Relaxed structures from a DFT study of N on O's site next to a vacancy of O in Al2O3 (R-3c)

They can include metastable forms, forms that only their symmetry keeps from distorting, and reference structures, such as a clean host or a free molecule. Many lattices were held, and may come from another functional. Learned potentials proposed many of the starting structures, and made any amorphous part.

A supercell with the defect (76 Al, 1 N and 112 O atoms, charge +2, net moment 1 μB), relaxed in HSE06:
189
Lattice="4.7596 10.9917 -4.3321 7.1393 -9.6178 -4.3321 -11.8989 -1.374 -4.3321" pbc="T T T"
Al -0.006 -0.046 -11.044
Al -0.003 -2.759 -10.591
Al 2.389 1.35 -10.578
Al -2.379 1.37 -10.591
O -3.3 0.007 -9.755
O -0.724 1.267 -9.764
O -3.087 2.869 -9.763
O 1.647 2.855 -9.762
O -0.885 4.13 -9.794
O -3.09 5.386 -9.758
O -3.137 -5.372 -9.726
O -0.932 -4.128 -9.745
O -3.11 -2.857 -9.734
O 1.648 -2.862 -9.75
O -0.732 -1.266 -9.745
O 4.032 -1.265 -9.744
O 1.457 -0.011 -9.734
O 6.217 -0.004 -9.744
O 4.033 1.26 -9.748
Al -0.01 -5.511 -8.912
Al -2.384 -1.356 -8.899
Al 2.385 -1.377 -8.903
Al 7.14 -1.375 -8.907
Al 0.005 2.744 -8.91
Al 4.755 2.745 -8.903
Al -4.755 2.753 -8.915
Al -2.392 6.881 -8.895
Al -4.68 -5.258 -8.755
Al 2.339 -4.108 -8.454
Al -4.713 -8.435 -8.353
Al -2.322 -4.081 -8.406
Al -4.763 0.014 -8.426
Al 0.008 -0.004 -8.413
Al 4.764 -0.001 -8.424
Al 9.519 0.007 -8.421
Al -2.385 4.126 -8.427
Al 2.383 4.123 -8.409
Al -4.764 8.233 -8.42
N -4.081 -6.79 -7.76
O -3.807 -9.713 -7.569
O -1.676 -8.37 -7.598
O -6.396 -8.323 -7.644
O 0.689 -6.766 -7.589
O -6.195 -5.472 -7.603
O -1.476 -5.496 -7.576
O 3.222 -5.527 -7.648
O 0.709 -4.238 -7.586
O 3.11 -2.655 -7.581
O -6.4 -2.632 -7.581
O -1.638 -2.611 -7.571
O 7.86 -2.638 -7.573
O 0.929 -1.38 -7.578
O 5.687 -1.378 -7.576
O 10.436 -1.37 -7.577
O -3.83 -1.346 -7.575
O -6.417 -0.106 -7.587
O -1.643 -0.099 -7.578
O 3.117 -0.122 -7.58
O 7.871 -0.106 -7.581
O -4.031 1.496 -7.586
O 0.731 1.488 -7.583
O 5.491 1.489 -7.585
O 10.26 1.508 -7.597
O -6.226 2.746 -7.585
O 3.3 2.745 -7.581
O -1.453 2.756 -7.592
O 8.07 2.764 -7.593
O -4.031 4.009 -7.589
O 0.729 4.01 -7.583
O 5.482 4.012 -7.584
O -6.422 5.601 -7.581
O -1.646 5.603 -7.586
O 3.104 5.61 -7.574
O -3.837 6.864 -7.585
O 0.92 6.871 -7.57
O -6.412 8.114 -7.577
O -1.651 8.13 -7.571
O -4.019 9.716 -7.586
O 5.474 -4.268 -7.525
O -3.986 -4.156 -7.514
Al -7.128 -6.859 -6.75
Al 2.302 -6.912 -6.752
Al 2.385 1.365 -6.752
Al -4.768 5.492 -6.756
Al -2.376 -6.884 -6.718
Al -4.759 -2.679 -6.708
Al 0.008 -2.744 -6.731
Al 4.757 -2.731 -6.739
Al 9.513 -2.736 -6.741
Al -7.153 1.379 -6.749
Al -2.38 1.38 -6.748
Al 7.14 1.383 -6.744
Al 0 5.495 -6.737
Al 4.758 5.497 -6.735
Al -2.377 9.615 -6.737
Al 4.505 -5.477 -6.417
Al 2.377 -9.629 -6.257
Al -0.019 -5.486 -6.256
Al -7.147 -1.371 -6.264
Al 2.381 -1.382 -6.263
Al 7.148 -1.354 -6.268
Al -4.774 2.745 -6.268
Al 0.008 2.744 -6.268
Al 4.764 2.748 -6.261
Al -2.382 6.875 -6.258
Al 7.141 6.866 -6.251
Al -4.756 -5.419 -6.165
Al -2.373 -1.362 -6.248
Al -9.543 2.757 -6.25
Al 2.377 6.867 -6.245
O 4.033 -9.72 -5.418
O 1.651 -8.132 -5.419
O 6.4 -8.033 -5.443
O -0.931 -6.871 -5.415
O 3.837 -6.843 -5.436
O -3.111 -5.604 -5.407
O 1.645 -5.611 -5.427
O -5.499 -3.976 -5.395
O -0.735 -4.006 -5.41
O 4.039 -4.04 -5.419
O 1.461 -2.754 -5.415
O 6.226 -2.757 -5.41
O -8.069 -2.745 -5.419
O -3.304 -2.726 -5.393
O -10.26 -1.482 -5.422
O -5.497 -1.469 -5.411
O -0.725 -1.486 -5.411
O 4.04 -1.502 -5.415
O -7.881 0.114 -5.429
O -3.106 0.122 -5.408
O 1.661 0.105 -5.43
O 6.416 0.115 -5.416
O -10.52 1.38 -5.439
O -5.695 1.38 -5.417
O -0.92 1.387 -5.396
O 3.843 1.37 -5.42
O -7.897 2.631 -5.418
O -3.105 2.633 -5.418
O 1.646 2.636 -5.405
O 6.418 2.641 -5.423
O -5.505 4.234 -5.432
O -0.728 4.227 -5.408
O 4.033 4.231 -5.413
O -3.305 5.498 -5.421
O 1.448 5.485 -5.397
O 6.218 5.496 -5.417
O -0.739 6.744 -5.396
O 4.026 6.753 -5.408
O 1.65 8.358 -5.411
O 6.411 8.354 -5.414
O 3.835 9.625 -5.406
Al -2.385 4.124 -4.651
Al 4.73 -8.231 -4.586
Al -2.377 -4.107 -4.557
Al 2.364 -4.126 -4.561
Al -9.496 -0.029 -4.575
Al -4.768 0.011 -4.574
Al 0.01 -0.017 -4.596
Al 4.774 0.001 -4.576
Al 2.393 4.117 -4.583
Al 4.758 8.236 -4.569
Al 2.365 -6.858 -4.087
Al -0.002 -2.756 -4.085
Al -4.76 -2.736 -4.068
Al 4.74 -2.726 -4.085
Al -7.156 1.363 -4.102
Al -2.39 1.363 -4.095
Al 2.414 1.355 -4.123
Al -0.009 5.498 -4.086
Al 4.752 5.492 -4.089
O 3.115 -5.381 -3.256
O 3.109 -2.866 -3.253
O 3.309 -0.012 -3.258
O 0.762 1.195 -3.286
O -4.037 1.267 -3.251
O 0.924 -4.128 -3.248
O -1.651 -2.858 -3.24
O -4.034 -1.252 -3.241
O 0.729 -1.279 -3.248
O -6.222 0.003 -3.25
O -1.449 0.012 -3.233
O -1.648 2.891 -3.192
O 3.076 2.859 -3.248
O 0.851 4.12 -3.182
O 3.079 5.375 -3.242
Al 0.059 2.617 -2.548
Al -2.385 -1.376 -2.404
Al 2.383 -1.382 -2.408
Al 0.002 -0.045 -1.939
